Relaxed structures from a DFT study of atomic H adsorbed on Ru(0001)

They can include metastable forms and reference structures, such as a clean host or a free molecule. Learned potentials proposed many of the starting structures, and made any amorphous part.

A slab (HRu64), relaxed in rev-vdW-DF2 with the first 32 atoms held:
65
Lattice="10.8425 0 0 -5.4212 9.3898 0 0 0 20" pbc="T T F"
Ru 0 1.565 6
Ru 2.711 1.565 6
Ru 5.421 1.565 6
Ru 8.132 1.565 6
Ru -1.355 3.912 6
Ru 1.355 3.912 6
Ru 4.066 3.912 6
Ru 6.777 3.912 6
Ru -2.711 6.26 6
Ru 0 6.26 6
Ru 2.711 6.26 6
Ru 5.421 6.26 6
Ru -4.066 8.607 6
Ru -1.355 8.607 6
Ru 1.355 8.607 6
Ru 4.066 8.607 6
Ru 1.355 0.783 8.138
Ru 4.066 0.783 8.138
Ru 6.777 0.783 8.138
Ru 9.487 0.783 8.138
Ru 0 3.13 8.138
Ru 2.711 3.13 8.138
Ru 5.421 3.13 8.138
Ru 8.132 3.13 8.138
Ru -1.355 5.477 8.138
Ru 1.355 5.477 8.138
Ru 4.066 5.477 8.138
Ru 6.777 5.477 8.138
Ru -2.711 7.825 8.138
Ru 0 7.825 8.138
Ru 2.711 7.825 8.138
Ru 5.421 7.825 8.138
Ru 0.007 1.561 10.268
Ru 2.716 1.561 10.264
Ru 5.428 1.561 10.27
Ru 8.14 1.562 10.265
Ru -1.348 3.909 10.271
Ru 1.362 3.909 10.273
Ru 4.072 3.91 10.264
Ru 6.784 3.909 10.266
Ru -2.703 6.256 10.268
Ru 0.006 6.255 10.271
Ru 2.718 6.255 10.268
Ru 5.428 6.257 10.267
Ru -4.06 8.603 10.267
Ru -1.349 8.603 10.266
Ru 1.362 8.602 10.265
Ru 4.074 8.603 10.266
Ru 1.364 0.781 12.328
Ru 9.485 0.78 12.327
Ru 0.003 3.126 12.332
Ru 2.705 3.133 12.33
Ru 8.146 3.135 12.331
Ru -1.353 5.476 12.332
Ru 1.361 5.477 12.332
Ru 4.072 5.471 12.328
Ru 6.778 5.473 12.328
Ru -2.706 7.826 12.328
Ru 0.003 7.81 12.331
Ru 2.712 7.828 12.327
Ru 5.422 7.825 12.329
Ru 4.049 0.772 12.356
Ru 6.8 0.769 12.356
Ru 5.422 3.15 12.356
H 5.436 1.556 13.407

A slab (HRu64), relaxed in rev-vdW-DF2 with the first 32 atoms held:
65
Lattice="10.8425 0 0 -5.4212 9.3898 0 0 0 20" pbc="T T F"
Ru 0 1.565 6
Ru 2.711 1.565 6
Ru 5.421 1.565 6
Ru 8.132 1.565 6
Ru -1.355 3.912 6
Ru 1.355 3.912 6
Ru 4.066 3.912 6
Ru 6.777 3.912 6
Ru -2.711 6.26 6
Ru 0 6.26 6
Ru 2.711 6.26 6
Ru 5.421 6.26 6
Ru -4.066 8.607 6
Ru -1.355 8.607 6
Ru 1.355 8.607 6
Ru 4.066 8.607 6
Ru 1.355 0.783 8.138
Ru 4.066 0.783 8.138
Ru 6.777 0.783 8.138
Ru 9.487 0.783 8.138
Ru 0 3.13 8.138
Ru 2.711 3.13 8.138
Ru 5.421 3.13 8.138
Ru 8.132 3.13 8.138
Ru -1.355 5.477 8.138
Ru 1.355 5.477 8.138
Ru 4.066 5.477 8.138
Ru 6.777 5.477 8.138
Ru -2.711 7.825 8.138
Ru 0 7.825 8.138
Ru 2.711 7.825 8.138
Ru 5.421 7.825 8.138
Ru 0.005 1.562 10.271
Ru 2.718 1.561 10.274
Ru 5.428 1.561 10.267
Ru 8.139 1.56 10.268
Ru -1.348 3.909 10.268
Ru 1.362 3.904 10.262
Ru 4.072 3.908 10.267
Ru 6.783 3.909 10.268
Ru -2.704 6.256 10.267
Ru 0.007 6.257 10.274
Ru 2.717 6.256 10.272
Ru 5.428 6.257 10.267
Ru -4.059 8.603 10.274
Ru -1.354 8.606 10.259
Ru 1.362 8.603 10.274
Ru 4.076 8.606 10.262
Ru 1.358 0.781 12.333
Ru 4.073 0.781 12.331
Ru 6.779 0.793 12.332
Ru 9.488 0.782 12.331
Ru 0.001 3.13 12.331
Ru 2.714 3.132 12.33
Ru 5.423 3.129 12.329
Ru 8.134 3.129 12.328
Ru -1.363 5.47 12.332
Ru 1.359 5.458 12.35
Ru 4.079 5.47 12.331
Ru 6.778 5.476 12.329
Ru -2.706 7.82 12.331
Ru 2.729 7.831 12.35
Ru 5.421 7.821 12.33
Ru -0.012 7.832 12.352
H 1.351 7.045 13.415

A slab (HRu64), relaxed in rev-vdW-DF2 with the first 32 atoms held:
65
Lattice="10.8425 0 0 -5.4212 9.3898 0 0 0 20" pbc="T T F"
Ru 0 1.565 6
Ru 2.711 1.565 6
Ru 5.421 1.565 6
Ru 8.132 1.565 6
Ru -1.355 3.912 6
Ru 1.355 3.912 6
Ru 4.066 3.912 6
Ru 6.777 3.912 6
Ru -2.711 6.26 6
Ru 0 6.26 6
Ru 2.711 6.26 6
Ru 5.421 6.26 6
Ru -4.066 8.607 6
Ru -1.355 8.607 6
Ru 1.355 8.607 6
Ru 4.066 8.607 6
Ru 1.355 0.783 8.138
Ru 4.066 0.783 8.138
Ru 6.777 0.783 8.138
Ru 9.487 0.783 8.138
Ru 0 3.13 8.138
Ru 2.711 3.13 8.138
Ru 5.421 3.13 8.138
Ru 8.132 3.13 8.138
Ru -1.355 5.477 8.138
Ru 1.355 5.477 8.138
Ru 4.066 5.477 8.138
Ru 6.777 5.477 8.138
Ru -2.711 7.825 8.138
Ru 0 7.825 8.138
Ru 2.711 7.825 8.138
Ru 5.421 7.825 8.138
Ru 0.009 1.561 10.268
Ru 2.717 1.556 10.262
Ru 5.428 1.561 10.267
Ru 8.139 1.561 10.268
Ru -1.347 3.909 10.266
Ru 1.363 3.909 10.274
Ru 4.073 3.908 10.272
Ru 6.784 3.909 10.267
Ru -2.703 6.255 10.274
Ru 0.002 6.258 10.259
Ru 2.718 6.255 10.274
Ru 5.432 6.258 10.262
Ru -4.06 8.604 10.271
Ru -1.347 8.603 10.274
Ru 1.363 8.602 10.266
Ru 4.074 8.602 10.268
Ru 1.357 0.781 12.331
Ru 4.07 0.783 12.33
Ru 6.779 0.781 12.328
Ru 9.49 0.781 12.328
Ru -0.007 3.121 12.332
Ru 2.715 3.111 12.349
Ru 5.436 3.121 12.33
Ru 8.134 3.128 12.328
Ru -1.35 5.472 12.33
Ru 4.085 5.482 12.349
Ru 6.778 5.473 12.33
Ru -2.706 7.822 12.332
Ru 0.008 7.822 12.33
Ru 2.714 7.835 12.332
Ru 5.423 7.823 12.331
Ru 1.345 5.483 12.351
H 2.706 4.698 13.415
